Relaxed point defects in TlLu3V4O16 (P-4m2)

Each is one defect in a periodic cell, named by the atoms that it adds and removes. Nearby atoms may have rearranged, and its site needn't be the most stable one. Unless it was free, the lattice is the bulk crystal's, which may come from another functional.

One O vacancy (Lu12O63Tl4V16, charge +2), loosely relaxed in r2SCAN:
95
Lattice="7.013 7.013 -6.258 7.013 -7.013 -6.258 -7.013 7.013 -6.258" pbc="T T T"
O 6.93 5.658 -16.742
V 7.004 6.999 -15.723
Lu 3.559 3.521 -15.643
O 5.749 3.516 -15.151
O 8.373 3.514 -15.193
O 5.818 7.029 -14.507
V 7.074 3.503 -14.077
Lu 3.547 7.012 -14.101
O 3.596 2.155 -13.592
O 10.567 2.2 -13.628
O 3.539 4.8 -13.626
O 3.512 9.224 -13.623
O 7.11 4.832 -12.987
O 7.066 2.194 -12.939
Tl 7.126 -0.006 -12.509
V 3.561 3.49 -12.512
Tl 0.011 7.017 -12.46
Tl 6.976 7.012 -12.447
O 2.351 -0.012 -12.084
O 9.28 -0.006 -12.068
O 11.87 0.012 -12.115
O 2.179 7.006 -12.129
O 4.788 7.017 -12.069
O 2.242 3.467 -11.411
O 4.871 3.549 -11.405
O 9.257 3.497 -11.419
O 2.244 10.586 -11.405
V 10.601 0.001 -10.959
V 3.464 7.014 -10.97
Lu 0.04 3.53 -10.942
Lu 7.064 3.508 -10.942
Lu 0.04 10.474 -10.941
O 6.906 -1.316 -10.518
O -0.026 1.316 -10.514
O 6.952 1.357 -10.459
O 7.019 5.667 -10.454
V 2.783 -0.009 -10.424
O -0.084 8.336 -10.364
O -0.096 5.656 -10.331
O 3.728 -1.306 -9.959
O 10.663 -1.309 -9.864
O 3.687 1.312 -9.943
O 10.64 1.31 -9.862
O 3.474 5.704 -9.878
O 3.464 8.328 -9.881
V 7.028 0.005 -9.409
Lu -3.454 3.493 -9.386
Lu 3.57 3.535 -9.394
V 6.982 7.021 -9.409
V -0.074 7.005 -9.289
O 5.754 -3.484 -8.894
O 8.373 -3.454 -8.918
O 1.672 -0.039 -8.874
O -1.262 3.44 -8.9
O 1.363 3.478 -8.94
O 5.753 3.507 -8.886
O 8.375 3.504 -8.916
O 8.453 -0.028 -8.509
O 1.353 7.011 -8.376
O 5.614 7.018 -8.408
O 5.778 0.01 -8.212
O -1.353 7.019 -8.058
Lu -3.57 7.012 -7.879
V 7.071 -3.478 -7.812
V 0.064 3.483 -7.826
V 7.074 3.501 -7.808
Lu 3.497 7.016 -7.84
Lu 3.682 0.005 -7.688
O 3.537 -2.188 -7.395
O 3.529 2.193 -7.389
O 3.562 4.819 -7.366
O -3.395 4.855 -7.339
O 7.085 -4.811 -6.715
O 7.068 -2.186 -6.658
O 0.119 2.17 -6.713
O 7.09 2.196 -6.671
O 0.047 4.802 -6.709
O 7.075 4.823 -6.695
Tl 7.002 7.019 -6.377
V 3.551 -3.5 -6.269
V -3.454 3.524 -6.255
V 3.552 3.506 -6.265
O 2.192 -0.002 -5.904
O 4.806 0.002 -5.722
O 4.861 -3.482 -5.161
O -2.142 3.444 -5.154
O 2.246 3.535 -5.155
O 4.863 3.469 -5.159
V 3.439 0.002 -4.685
Lu 0.051 3.524 -4.691
O 0.014 1.37 -4.177
O 3.454 -1.306 -3.592
O 3.445 1.308 -3.591
Lu -3.443 3.483 -3.14
O 1.309 -0.005 -2.063

One Lu vacancy (Lu11O64Tl4V16, charge -3), relaxed in r2SCAN:
95
Lattice="7.013 7.013 -6.258 7.013 -7.013 -6.258 -7.013 7.013 -6.258" pbc="T T T"
O 7.026 5.648 -16.671
O 8.337 3.502 -15.175
O 5.714 3.508 -15.143
O 5.652 7.018 -14.62
V 7.035 3.506 -14.063
Lu 3.51 6.988 -14.085
O 3.511 2.192 -13.69
O 3.505 4.821 -13.693
O 10.522 2.19 -13.619
O 3.51 9.202 -13.614
O 7.079 2.185 -12.967
O 7.085 4.828 -12.969
V 3.508 3.508 -12.546
Tl 0.013 7.022 -12.516
O 2.192 0.009 -12.101
O 4.827 0.001 -12.102
O 9.201 0.066 -12.066
O 11.844 0.065 -12.067
O 2.191 7.006 -12.103
O 4.826 7.006 -12.104
O 2.095 3.506 -11.633
O 4.923 3.513 -11.636
O 9.205 3.505 -11.414
O 2.192 10.52 -11.42
V 3.51 -0.01 -10.953
V 10.523 0.019 -10.972
V 3.509 7.024 -10.955
Lu 0.057 3.506 -10.91
Lu 6.961 3.505 -10.91
Lu -0.022 10.519 -10.949
O 7.009 -1.366 -10.413
O -0.001 1.346 -10.441
O 7.017 1.346 -10.441
O -0.001 5.665 -10.44
O 7.018 5.665 -10.44
O 0.009 8.377 -10.413
O 3.507 -1.353 -9.879
O 10.524 -1.302 -9.892
O 3.515 1.237 -9.867
O 10.524 1.321 -9.858
O 3.51 5.777 -9.869
O 3.509 8.366 -9.882
Lu 3.509 -3.507 -9.38
V 0.005 0.001 -9.388
V 7.015 0 -9.388
V 0.003 7.011 -9.388
O 5.694 -3.507 -8.917
O 8.317 -3.51 -8.884
O -1.35 3.505 -8.895
O 1.238 3.503 -8.908
O 5.781 3.502 -8.909
O 8.37 3.508 -8.893
O 8.381 0.007 -8.364
O -1.362 7.007 -8.362
O 1.351 0 -8.336
O 5.67 -0.004 -8.334
O 1.349 7.015 -8.335
O 5.668 7.014 -8.336
Lu 3.51 0.055 -7.866
Lu 3.509 6.958 -7.867
V 6.996 -3.508 -7.804
V -0.008 3.505 -7.82
V 7.027 3.505 -7.82
Lu -3.504 7.038 -7.826
O 3.508 -2.189 -7.359
O -3.505 4.824 -7.356
O 3.503 2.093 -7.141
O 3.508 4.92 -7.141
O 6.949 -4.83 -6.71
O 6.951 -2.186 -6.709
O 0.009 2.188 -6.672
O 7.013 2.187 -6.673
O 0.01 4.824 -6.673
O 7.007 4.823 -6.672
V 3.508 -3.507 -6.259
Tl -0.009 0.01 -6.259
V -3.504 3.507 -6.259
Tl -6.999 7.001 -6.259
Tl -0.007 7.002 -6.259
V 3.508 3.506 -6.229
O 2.186 -0.068 -5.806
O 4.829 -0.063 -5.809
O 4.827 -3.507 -5.159
O -2.187 3.507 -5.162
O 2.194 3.507 -5.082
O 4.825 3.503 -5.086
V 3.508 -0.019 -4.713
Lu 0.027 3.506 -4.691
O -0.004 1.363 -4.155
O 3.512 -1.321 -3.601
O 3.507 1.301 -3.631
Lu 3.51 -3.507 -3.138
V 0.001 -0.003 -3.13
Lu 3.509 3.506 -3.13
O 1.367 -0.009 -2.103

One Lu vacancy (Lu11O64Tl4V16, charge -2, atomic moments summing to 0.8 μB), relaxed in r2SCAN:
95
Lattice="7.013 7.013 -6.258 7.013 -7.013 -6.258 -7.013 7.013 -6.258" pbc="T T T"
O 7.017 5.644 -16.674
V 7.012 7.009 -15.646
O 8.334 3.504 -15.17
O 5.705 3.507 -15.143
O 5.648 7.012 -14.617
V 7.029 3.506 -14.064
Lu 3.509 7.007 -14.08
O 3.511 2.196 -13.671
O 3.506 4.818 -13.672
O 10.522 2.192 -13.618
O 3.51 9.205 -13.617
O 7.053 2.192 -12.956
O 7.056 4.821 -12.957
V 3.509 3.507 -12.547
Tl 0.014 7.024 -12.516
O 2.193 0.015 -12.098
O 4.825 0.01 -12.099
O 9.208 0.041 -12.076
O 11.837 0.04 -12.077
O 2.193 7 -12.099
O 4.825 7 -12.099
O 2.106 3.505 -11.597
O 4.911 3.511 -11.597
O 9.206 3.505 -11.414
O 2.195 10.52 -11.417
V 3.51 -0.006 -10.95
V 10.523 0.013 -10.97
V 3.509 7.02 -10.951
Lu -0.005 10.519 -10.953
Lu 0.021 3.505 -10.897
Lu 6.997 3.506 -10.897
O 7.016 -1.368 -10.416
O -0.011 1.343 -10.441
O 7.026 1.344 -10.44
O -0.009 5.667 -10.44
O 7.027 5.668 -10.439
O 0.003 8.379 -10.416
O 3.508 -1.351 -9.877
O 10.523 -1.31 -9.89
O 3.512 1.241 -9.859
O 10.523 1.318 -9.862
O 3.51 5.773 -9.859
O 3.509 8.365 -9.878
Lu 3.509 -3.506 -9.383
V 7.019 -0.004 -9.388
V -0.001 7.015 -9.388
O 5.698 -3.507 -8.912
O 8.327 -3.509 -8.885
O -1.348 3.506 -8.899
O 1.242 3.503 -8.919
O 5.777 3.504 -8.918
O 8.367 3.507 -8.899
O 8.384 0.001 -8.36
O -1.366 7.013 -8.36
O 1.347 -0.01 -8.337
O 5.673 -0.012 -8.335
O 1.346 7.023 -8.336
O 5.672 7.024 -8.336
Lu 3.51 0.02 -7.879
Lu 3.509 6.993 -7.88
V 7.003 -3.508 -7.806
V -0.003 3.505 -7.825
V 7.022 3.505 -7.825
Lu -3.504 7.02 -7.822
O 3.508 -2.192 -7.358
O -3.505 4.821 -7.359
O 3.506 2.103 -7.177
O 3.51 4.91 -7.176
O 6.976 -4.822 -6.699
O 6.978 -2.193 -6.699
O 0.015 2.19 -6.677
O 7.006 2.19 -6.677
O 0.016 4.821 -6.678
O 7.003 4.821 -6.677
V 3.509 -3.507 -6.258
Tl -0.01 0.012 -6.259
V -3.504 3.507 -6.259
Tl -6.998 7 -6.259
Tl -0.009 7 -6.259
V 3.509 3.506 -6.228
O 2.194 -0.042 -5.818
O 4.823 -0.04 -5.819
O 4.825 -3.507 -5.158
O -2.189 3.507 -5.16
O 2.197 3.507 -5.102
O 4.822 3.504 -5.103
V 3.508 -0.013 -4.712
Lu 0.01 3.506 -4.695
O 0.002 1.367 -4.158
O 3.51 -1.319 -3.605
O 3.507 1.309 -3.631
Lu 3.51 -3.507 -3.135
V 0.006 0.002 -3.13
Lu 3.51 3.506 -3.132
O 1.37 -0.001 -2.101

One V vacancy (Lu12O64Tl4V15, charge -5), loosely relaxed in r2SCAN:
95
Lattice="7.013 7.013 -6.258 7.013 -7.013 -6.258 -7.013 7.013 -6.258" pbc="T T T"
O 6.997 5.269 -16.385
O 5.649 3.292 -15.131
O 8.376 3.299 -15.133
O 5.215 7.028 -14.932
V 7.012 3.431 -14.108
Lu 3.411 7.014 -14.017
O 3.479 2.181 -13.592
O 10.543 2.181 -13.592
O 3.475 4.8 -13.634
O 3.469 9.229 -13.633
O 7.009 4.784 -13.079
O 7.016 2.188 -12.897
Tl 7.013 0.002 -12.516
V 3.507 3.507 -12.515
Tl 0 7.015 -12.511
O 4.832 0.003 -12.133
O 9.194 -0.001 -12.132
O 4.727 7.014 -12.081
O 2.246 -0.003 -11.967
O 11.781 0.002 -11.968
O 2.145 7.012 -12.021
O 2.214 3.536 -11.397
O 4.834 3.538 -11.44
O 9.192 3.542 -11.44
O 2.214 10.498 -11.395
Tl 0 0.002 -11.125
Lu 0 3.584 -10.995
Lu 7.013 3.589 -10.958
Lu 0 10.447 -10.995
V 3.592 0 -10.919
V 10.434 0.001 -10.919
V 3.505 7.014 -10.939
O 7.013 -1.377 -10.417
O 7.013 1.379 -10.417
O 7.013 5.617 -10.365
O -0.001 5.692 -10.439
O 0 8.337 -10.44
O 0.015 1.747 -10.125
O 3.748 -1.366 -9.905
O 10.285 -1.365 -9.904
O 3.74 1.366 -9.903
O 10.28 1.367 -9.905
O 3.52 5.679 -9.851
O 3.518 8.349 -9.852
V 7.013 0.001 -9.406
Lu 3.513 3.512 -9.387
V 0 7.015 -9.367
O 5.68 -3.521 -8.918
O 8.347 -3.518 -8.917
O 5.679 3.52 -8.917
O 8.346 3.522 -8.917
O -1.363 3.718 -8.875
O 1.364 3.724 -8.874
O 1.798 -0.019 -8.673
O -1.378 7.015 -8.354
O 1.377 7.015 -8.354
O 5.617 7.015 -8.403
O 5.698 0.002 -8.326
O 8.328 0.001 -8.325
V 0.001 3.586 -7.85
V 7.013 -3.508 -7.828
Tl 0.001 0.002 -7.836
Lu 3.603 0.001 -7.759
V 7.013 3.511 -7.828
Lu -3.586 7.014 -7.815
Lu 3.585 7.014 -7.815
O 3.544 -2.214 -7.374
O 3.536 2.215 -7.376
O -3.531 4.834 -7.334
O 3.533 4.834 -7.333
O 0.004 2.232 -6.823
O 7.014 -4.738 -6.691
O 7.012 -2.154 -6.741
O 7.014 2.157 -6.74
O 7.013 4.74 -6.691
O -0.001 4.828 -6.639
V 3.507 -3.507 -6.256
V -3.507 3.509 -6.257
V 3.505 3.507 -6.257
O 2.286 0.002 -5.821
O 4.867 0.001 -5.763
O -2.179 3.473 -5.182
O 2.179 3.476 -5.181
O 4.799 -3.484 -5.138
O 4.799 3.477 -5.14
V 3.508 0.001 -4.68
Lu 0 3.426 -4.7
O 0.001 1.397 -4.108
O 3.495 -1.334 -3.593
O 3.493 1.336 -3.593
Lu 3.5 -3.501 -3.128
V 0 0.001 -3.128
Lu -3.5 3.503 -3.128
Lu 3.5 3.502 -3.129
O 1.395 0.001 -2.144

One Tl vacancy (Lu12O64Tl3V16, charge -3), loosely relaxed in r2SCAN:
95
Lattice="7.013 7.013 -6.258 7.013 -7.013 -6.258 -7.013 7.013 -6.258" pbc="T T T"
O 7.012 5.6 -16.579
V 7.013 7.011 -15.666
O 5.683 3.473 -15.151
O 8.342 3.473 -15.157
O 5.661 7.011 -14.564
V 7.014 3.495 -14.084
Lu 3.531 7.012 -14.115
O 3.512 2.201 -13.624
O 10.514 2.201 -13.625
O 3.502 4.823 -13.609
O 3.504 9.201 -13.611
O 7.015 4.799 -12.966
O 7.016 2.2 -12.947
V 3.506 3.504 -12.516
Tl 0 7.011 -12.506
Tl 7.013 7.011 -12.517
O 4.855 0 -12.101
O 9.171 -0.001 -12.101
O 2.202 7.012 -12.086
O 4.801 7.012 -12.066
O 2.285 -0.002 -12.035
O 11.741 -0.003 -12.037
O 2.203 3.511 -11.408
O 4.825 3.501 -11.424
O 9.203 3.502 -11.423
O 2.203 10.512 -11.409
V 3.541 -0.001 -10.959
V 10.487 -0.001 -10.961
Lu 0.001 3.453 -10.983
Lu 0.002 10.569 -10.983
Lu 7.014 3.53 -10.919
V 3.497 7.012 -10.949
O 7.015 5.66 -10.47
O 7.014 -1.359 -10.428
O 7.011 1.358 -10.426
O 0 5.644 -10.42
O -0.001 8.38 -10.418
O 0 1.409 -10.32
O 3.474 5.683 -9.879
O 3.474 8.342 -9.879
O 3.516 -1.332 -9.848
O 10.512 -1.331 -9.848
O 3.513 1.329 -9.846
O 10.514 1.33 -9.85
Lu 3.518 -3.496 -9.388
Lu 10.508 -3.495 -9.387
V 7.013 -0.001 -9.388
Lu 3.52 3.494 -9.388
Lu 10.509 3.494 -9.388
V 0 7.011 -9.388
O 5.683 -3.499 -8.926
O 8.343 -3.503 -8.927
O -1.328 3.536 -8.897
O 1.331 3.536 -8.896
O 5.685 3.501 -8.927
O 8.344 3.495 -8.927
O 5.601 7.013 -8.457
O -1.368 7.011 -8.356
O 1.367 7.012 -8.356
O 1.354 -0.003 -8.307
O 5.655 -0.002 -8.347
O 8.372 0 -8.349
Lu 3.482 -0.001 -7.858
V 7.013 -3.475 -7.815
V 0.001 3.513 -7.826
V 7.015 3.471 -7.814
Lu -3.558 7.012 -7.792
Lu 3.557 7.012 -7.793
O 3.507 -2.19 -7.352
O 3.512 2.188 -7.352
O -3.5 4.81 -7.366
O 3.501 4.81 -7.367
O 7.013 -4.73 -6.739
O 7.017 -2.16 -6.675
O 0.002 2.21 -6.708
O 7.012 2.156 -6.673
O 7.018 4.726 -6.738
O 0.001 4.808 -6.69
V 3.507 -3.508 -6.259
V -3.506 3.506 -6.259
V 3.508 3.506 -6.258
Tl 0 7.011 -6.268
O 2.212 0 -5.809
O 4.81 -0.004 -5.827
O 4.812 -3.499 -5.151
O -2.188 3.507 -5.165
O 2.19 3.509 -5.165
O 4.813 3.5 -5.151
V 3.516 -0.001 -4.691
Lu 0 3.481 -4.66
O 0.001 1.352 -4.21
O 3.536 -1.329 -3.619
O 3.539 1.329 -3.622
V 0 -0.001 -3.109
O 1.41 0 -2.195

One Tl vacancy (Lu12O64Tl3V16, charge -2, atomic moments summing to 0.8 μB), loosely relaxed in r2SCAN:
95
Lattice="7.013 7.013 -6.258 7.013 -7.013 -6.258 -7.013 7.013 -6.258" pbc="T T T"
O 7.013 5.609 -16.623
V 7.013 7.011 -15.673
O 5.691 3.497 -15.161
O 8.335 3.497 -15.164
O 5.665 7.011 -14.594
V 7.014 3.505 -14.081
Lu 3.517 7.012 -14.117
O 3.52 2.202 -13.624
O 10.507 2.203 -13.624
O 3.508 4.826 -13.612
O 3.51 9.198 -13.613
O 7.016 2.205 -12.954
O 7.015 4.812 -12.959
V 3.51 3.508 -12.516
Tl 0 7.012 -12.51
Tl 7.013 7.011 -12.517
O 4.854 -0.001 -12.103
O 9.172 -0.001 -12.103
O 2.207 7.012 -12.079
O 4.814 7.011 -12.074
O 2.283 -0.001 -12.044
O 11.743 -0.003 -12.045
O 2.205 3.518 -11.408
O 4.828 3.507 -11.421
O 9.2 3.507 -11.42
O 2.205 10.504 -11.409
V 3.539 -0.001 -10.961
V 10.488 -0.001 -10.962
Lu 0.001 3.493 -10.992
V 3.507 7.012 -10.952
Lu 0.001 10.53 -10.992
Lu 7.014 3.516 -10.915
O 7.014 -1.357 -10.431
O 0 1.401 -10.365
O 7.012 1.355 -10.429
O 0.001 5.648 -10.42
O 7.015 5.664 -10.439
O 0 8.375 -10.419
O 3.511 -1.33 -9.851
O 10.518 1.327 -9.851
O 3.498 5.689 -9.872
O 3.498 8.334 -9.871
O 10.516 -1.329 -9.85
O 3.51 1.327 -9.85
Lu 3.52 -3.496 -9.388
Lu 10.507 -3.495 -9.387
V 7.013 -0.001 -9.388
Lu 3.52 3.493 -9.387
Lu 10.508 3.493 -9.387
V 0 7.011 -9.386
V 7.013 7.012 -9.359
O 5.685 -3.504 -8.924
O 8.342 -3.506 -8.925
O -1.32 3.511 -8.905
O 1.323 3.511 -8.904
O 5.686 3.504 -8.924
O 8.342 3.501 -8.924
O -1.366 7.011 -8.354
O 1.365 7.012 -8.354
O 5.608 7.012 -8.417
O 1.349 -0.002 -8.337
O 5.658 -0.002 -8.344
O 8.369 0 -8.346
Lu 3.497 -0.001 -7.858
V 7.014 -3.476 -7.813
V 0.001 3.503 -7.823
V 7.014 3.474 -7.812
Lu -3.524 7.012 -7.785
Lu 3.523 7.012 -7.786
O 3.502 -2.187 -7.354
O 3.506 2.185 -7.354
O -3.493 4.809 -7.366
O 3.493 4.808 -7.366
O 7.014 -4.732 -6.73
O 7.016 -2.159 -6.673
O 0.001 2.197 -6.701
O 7.013 2.156 -6.673
O 7.016 4.73 -6.73
O 0.001 4.804 -6.696
V 3.504 -3.505 -6.259
V -3.503 3.502 -6.259
V 3.504 3.503 -6.259
Tl 0 7.011 -6.264
O 2.199 0 -5.815
O 4.806 -0.003 -5.82
O 4.81 -3.493 -5.152
O -2.185 3.502 -5.163
O 2.187 3.503 -5.163
O 4.81 3.493 -5.151
V 3.505 -0.001 -4.694
Lu 0.001 3.495 -4.657
O 0 1.347 -4.18
O 3.513 -1.323 -3.612
O 3.515 1.322 -3.614
O 1.403 0 -2.157

One interstitial O atom (Lu12O65Tl4V16, charge -2), loosely relaxed in r2SCAN:
97
Lattice="7.013 7.013 -6.258 7.013 -7.013 -6.258 -7.013 7.013 -6.258" pbc="T T T"
O 6.896 5.705 -16.685
Lu 3.515 3.506 -15.642
O 8.341 3.496 -15.216
O 5.702 3.487 -15.131
O 5.731 6.893 -14.504
V 7.05 3.48 -14.082
Lu 3.574 6.995 -14.118
O 3.445 2.187 -13.617
O 10.55 2.227 -13.631
O 3.535 4.809 -13.65
O 3.585 9.169 -13.604
O 7.086 2.178 -12.957
O 7.098 4.761 -12.954
Tl 0.103 -0.014 -12.471
V 3.538 3.507 -12.528
Tl 0.018 6.991 -12.487
Tl 6.827 0.019 -12.425
O 9.15 0.01 -12.106
O 11.77 0.002 -12.099
O 2.217 7.006 -12.065
O 4.821 7 -12.059
O 4.6 0.122 -12.05
O 4.876 3.488 -11.46
O 2.201 10.52 -11.479
O 9.254 3.515 -11.414
O 2.256 3.593 -11.397
V 10.464 0.003 -10.988
V 3.158 0.076 -10.956
Lu 0.072 3.368 -10.9
Lu 7.059 3.513 -10.947
V 3.529 7.026 -10.947
Lu 0.014 10.555 -10.939
O 1.415 0.9 -10.756
O 6.995 5.66 -10.477
O 6.991 -1.354 -10.403
O 7.014 1.366 -10.396
O 0.026 5.617 -10.434
O -0.027 8.364 -10.429
O -0.821 1.479 -10.207
O 3.316 -1.254 -9.875
O 10.489 -1.325 -9.898
O 10.435 1.304 -9.867
O 3.595 5.713 -9.85
O 3.577 8.366 -9.877
O 3.631 1.336 -9.793
V -0.008 0.158 -9.488
Lu 3.512 -3.448 -9.419
Lu -3.443 3.487 -9.42
Lu 3.538 3.486 -9.39
V 0.054 6.988 -9.396
V 7.01 0.001 -9.349
O 5.693 -3.475 -8.887
O 8.33 -3.534 -8.921
O 1.343 3.454 -8.905
O 5.731 3.498 -8.931
O 8.378 3.519 -8.904
O -1.288 3.692 -8.859
O 1.461 7.021 -8.472
O 5.658 -0.027 -8.32
O 8.374 -0.016 -8.316
O -1.251 6.976 -8.25
O 5.773 7.013 -8.256
O 1.288 0.166 -8.249
Lu 3.456 0.051 -7.883
V 7.023 -3.508 -7.808
V 7.04 3.476 -7.828
V 0.029 3.582 -7.799
Lu -3.45 6.966 -7.849
Lu 3.572 7.037 -7.838
O -3.385 4.737 -7.47
O 3.49 -2.16 -7.392
O 3.511 4.836 -7.361
O 3.561 2.22 -7.326
O 7.018 -4.806 -6.681
O 7.074 -2.207 -6.702
O 7.03 2.172 -6.702
O -0.068 2.285 -6.688
O 6.972 4.767 -6.717
O 0.118 4.871 -6.654
Tl 0.009 0.009 -6.355
V 3.542 -3.466 -6.277
V -3.465 3.506 -6.291
V 3.529 3.535 -6.243
O -4.765 6.501 -6.168
O 4.829 -0.013 -5.861
O 2.212 0.054 -5.775
O 4.864 -3.432 -5.192
O 2.209 3.487 -5.144
O 4.837 3.538 -5.134
O -2.188 3.586 -5.138
V 3.552 0.015 -4.71
Lu 0.011 3.516 -4.68
O -0.097 1.372 -4.23
O 3.573 -1.322 -3.645
O 3.647 1.33 -3.62
V 0.02 0.018 -3.185
O 1.463 0.086 -2.327

One interstitial O atom (Lu12O65Tl4V16, charge -1, atomic moments summing to 0.9 μB), loosely relaxed in r2SCAN:
97
Lattice="7.013 7.013 -6.258 7.013 -7.013 -6.258 -7.013 7.013 -6.258" pbc="T T T"
O 6.94 5.73 -16.73
Lu 3.503 3.513 -15.64
O 8.33 3.537 -15.196
O 5.695 3.525 -15.142
O 5.69 6.846 -14.537
V 7.031 3.513 -14.077
Lu 3.537 7 -14.109
O 3.444 2.179 -13.604
O 10.53 2.22 -13.633
O 3.503 4.808 -13.641
O 3.566 9.182 -13.608
O 7.053 2.201 -12.962
O 7.071 4.801 -12.945
Tl 6.903 0.019 -12.464
V 3.509 3.506 -12.519
Tl 0.012 7 -12.501
O 9.175 0.027 -12.093
O 11.799 0.007 -12.089
O 4.675 0.075 -12.087
O 2.21 7.013 -12.078
O 4.82 7.007 -12.077
O 4.845 3.502 -11.448
O 9.227 3.506 -11.409
O 2.222 3.577 -11.389
O 2.201 10.514 -11.45
V 10.492 0.009 -10.976
O 1.649 0.819 -10.961
V 3.523 7.024 -10.958
V 3.333 0.049 -10.931
Lu 0.018 3.497 -10.926
Lu 7.034 3.508 -10.943
Lu 0.007 10.567 -10.946
O 0.017 5.681 -10.461
O 6.983 -1.359 -10.414
O 6.993 1.357 -10.413
O 7.003 5.654 -10.445
O -0.008 8.407 -10.408
O -0.548 1.499 -10.202
O 10.496 -1.32 -9.893
O 10.51 1.312 -9.862
O 3.568 5.711 -9.864
O 3.556 8.353 -9.879
O 3.436 -1.268 -9.839
O 3.713 1.324 -9.784
Lu 3.506 -3.471 -9.407
V 7.012 -0.004 -9.365
V -0.035 0.091 -9.411
Lu -3.475 3.502 -9.405
Lu 3.527 3.498 -9.387
V 0.044 7.032 -9.392
O 5.689 -3.51 -8.889
O 8.319 -3.54 -8.912
O 1.327 3.483 -8.915
O 5.714 3.494 -8.927
O 8.355 3.499 -8.905
O -1.306 3.69 -8.879
O 8.389 -0.007 -8.357
O 1.429 7.03 -8.423
O 5.69 -0.033 -8.285
O 1.322 0.149 -8.316
O -1.279 7.006 -8.283
O 5.729 7.024 -8.285
Lu -3.457 6.984 -7.865
V 7.012 -3.532 -7.805
Lu 3.501 0.036 -7.849
V 7.023 3.471 -7.828
V 0.012 3.565 -7.814
Lu 3.55 7.034 -7.836
O 3.487 -2.168 -7.369
O -3.432 4.764 -7.446
O 3.504 4.836 -7.363
O 3.526 2.218 -7.33
O 7.01 -4.823 -6.661
O 7.044 -2.214 -6.709
O 7.021 2.176 -6.689
O -0.066 2.25 -6.71
O 6.968 4.775 -6.727
O 0.091 4.852 -6.669
V 3.516 -3.482 -6.268
Tl 0.008 0.016 -6.304
V -3.482 3.509 -6.281
Tl -6.948 6.985 -6.251
V 3.514 3.535 -6.244
O -4.751 6.429 -6.096
O 2.201 0.036 -5.808
O 4.821 0.006 -5.834
O 4.832 -3.454 -5.172
O 2.198 3.5 -5.141
O 4.826 3.534 -5.14
O -2.191 3.566 -5.148
V 3.524 0.019 -4.711
Lu 0.003 3.511 -4.683
O -0.065 1.36 -4.228
O 3.543 -1.31 -3.637
O 3.589 1.332 -3.617
V 0.011 0.015 -3.164
O 1.424 0.078 -2.24

One interstitial Lu atom (Lu13O64Tl4V16, charge +3), loosely relaxed in r2SCAN:
97
Lattice="7.013 7.013 -6.258 7.013 -7.013 -6.258 -7.013 7.013 -6.258" pbc="T T T"
O 6.826 5.761 -16.822
V 6.828 6.991 -15.631
O 5.705 3.597 -15.155
O 8.339 3.601 -15.172
O 5.705 6.835 -14.373
V 7.025 3.54 -14.069
Lu 3.483 7.063 -14.061
O 3.517 4.845 -13.668
O 10.47 2.231 -13.614
O 3.57 9.237 -13.588
O 3.546 2.193 -13.49
O 6.972 2.214 -12.975
O 7.067 4.822 -12.922
O 0.254 2.11 -12.666
V 10.423 3.546 -12.524
V 3.565 3.598 -12.524
Tl 6.951 6.976 -12.416
O 4.987 -0.179 -12.226
O 11.77 0.097 -12.135
O 2.156 7.055 -12.121
O 9.213 0.03 -12.029
O 4.761 7.023 -11.988
O 2.367 -0.053 -11.896
O 9.139 3.484 -11.422
O 2.199 3.603 -11.413
O 4.835 3.673 -11.381
O 2.247 10.566 -11.381
V 3.843 -0.141 -10.976
V 10.529 0.044 -10.931
Lu 7.005 3.447 -10.934
Lu -0.293 3.813 -10.93
V 3.416 7.059 -10.941
Lu 0.042 10.576 -10.926
Lu 1.663 1.644 -10.745
O 0.045 5.839 -10.555
O 6.947 1.28 -10.459
O 6.961 -1.423 -10.399
O 7.084 5.606 -10.361
O -0.002 8.498 -10.354
O -0.434 1.437 -10.261
O 3.706 1.335 -10.024
O 10.596 -1.294 -9.887
O 3.418 8.367 -9.851
O 3.788 -1.348 -9.809
O 10.565 1.331 -9.806
O 3.379 5.762 -9.82
Lu 3.531 -3.523 -9.357
V 7.009 -0.052 -9.382
V 7.007 6.989 -9.38
V -0.033 7.127 -9.387
Lu -3.47 10.539 -9.411
Lu -3.517 3.528 -9.349
Lu 3.646 3.69 -9.305
O 1.338 3.263 -9.079
O 8.356 -3.55 -8.851
O 8.358 3.37 -8.913
O 5.753 3.48 -8.893
O -1.293 3.72 -8.868
O 5.751 -3.777 -8.783
O 1.445 0.208 -8.85
O -1.437 7.033 -8.467
O 8.394 -0.033 -8.397
O 5.583 6.991 -8.427
O 5.683 0.009 -8.266
O 1.28 7.065 -8.268
Lu -3.531 7.01 -7.882
Lu 3.519 0.028 -7.823
V 7.072 3.425 -7.81
V 0.071 3.473 -7.85
Lu 3.435 7.065 -7.828
V 7.079 -3.668 -7.74
O 3.43 -2.154 -7.362
O 3.526 2.239 -7.418
O -3.536 4.843 -7.358
O 3.529 4.857 -7.339
O -0.053 2.174 -6.759
O 6.929 -2.279 -6.747
O 7.04 2.165 -6.651
O 0.231 4.754 -6.743
O 7.116 4.754 -6.713
Tl 6.824 6.864 -6.419
Tl 6.979 0 -6.297
V 3.53 3.512 -6.254
Tl 0.101 7.006 -6.274
V -3.46 3.54 -6.233
O 2.138 0.06 -5.944
O 4.742 0.01 -5.78
O 4.849 3.501 -5.17
O 4.696 -3.435 -5.111
O 2.231 3.489 -5.137
O -2.14 3.55 -5.129
V 3.396 0.032 -4.722
Lu 0.041 3.467 -4.683
O 0.046 1.302 -4.203
O 3.352 -1.287 -3.636
O 3.411 1.325 -3.597
O 1.277 0.043 -1.952
